Crystal record: BaMgSbH (P4/nmm)

This crystal was built from BaMgAsH (P4/nmm; itself a constructed crystal) by replacing As by Sb.

We optimised the atoms and lattice with plane-wave HSE06 in VASP, keeping the symmetry. We then ran all-electron PBEsol+SOC (FLEUR) on the result. For comparison we relaxed it with r2SCAN (VASP) and the machine-learned potential SevenNet-0.

Computing times, on virtual CPUs of a shared AMD EPYC server
Method | k-points | One run
HSE06 (VASP) | 3×3×2 | not given
r2SCAN (VASP) | 5×5×3 | not given
PBEsol+SOC (FLEUR) | 5×5×3 | 9.5 min on 2 CPUs
TASK (GPAW) | 5×5×3 | not given
SCAN+rVV10 (VASP) | 5×5×3 | not given
SevenNet-0 | n/a | under 1 s on 1 CPU
One run is the wall time to compute the 8-atom cell from scratch, at fixed geometry with those k-points, plus any analysis of its bands, orbitals and charges, which differs between methods. Semilocal runs correct the energies, forces and stresses of HSE06 (VASP) for a coarse k-mesh, and a single run's time leaves them out.

The HSE06 k-mesh is coarse, which can put its gap about 0.1 eV off.

Property | Method and value
Band gap (eV) | HSE06 gives 1.43, r2SCAN gives 1.26, PBEsol+SOC gives 0.73
Formation energy (eV/atom) | HSE06 gives −0.838, r2SCAN gives −0.881, SevenNet-0 gives −0.750
Volume per atom (Å³) | HSE06 gives 25.64, r2SCAN gives 25.84, SevenNet-0 gives 26.32
Bulk modulus (GPa) | HSE06 gives 32, r2SCAN gives 33, SevenNet-0 gives 30
Harmonic-mean electron mass (m_e) | r2SCAN gives 0.446
Harmonic-mean hole mass (m_e) | r2SCAN gives 0.44
Shear modulus (GPa) | HSE06 gives 22, r2SCAN gives 23, SevenNet-0 gives 15

In HSE06 the gap is indirect; the valence edge is mainly Sb p. TASK in the program GPAW disagrees on the band gap, giving 1.92 eV. Hartree-Fock in the program VASP has no result, as it failed a test of convergence.

At 0 K, PBEsol in the program VASP finds no imaginary vibration at the zone centre.

{"space_group": "P4/nmm (No. 129, origin choice 1)", "abc_angstrom": [4.645, 4.645, 9.506], "angles": [90, 90, 90], "sites": [["H", "2b", 0, 0, 0.5], ["Mg", "2a", 0, 0, 0], ["Sb", "2c", 0, 0.5, 0.1807], ["Ba", "2c", 0.5, 0, 0.3605]]}

Ba has 4 H at 2.67 Å.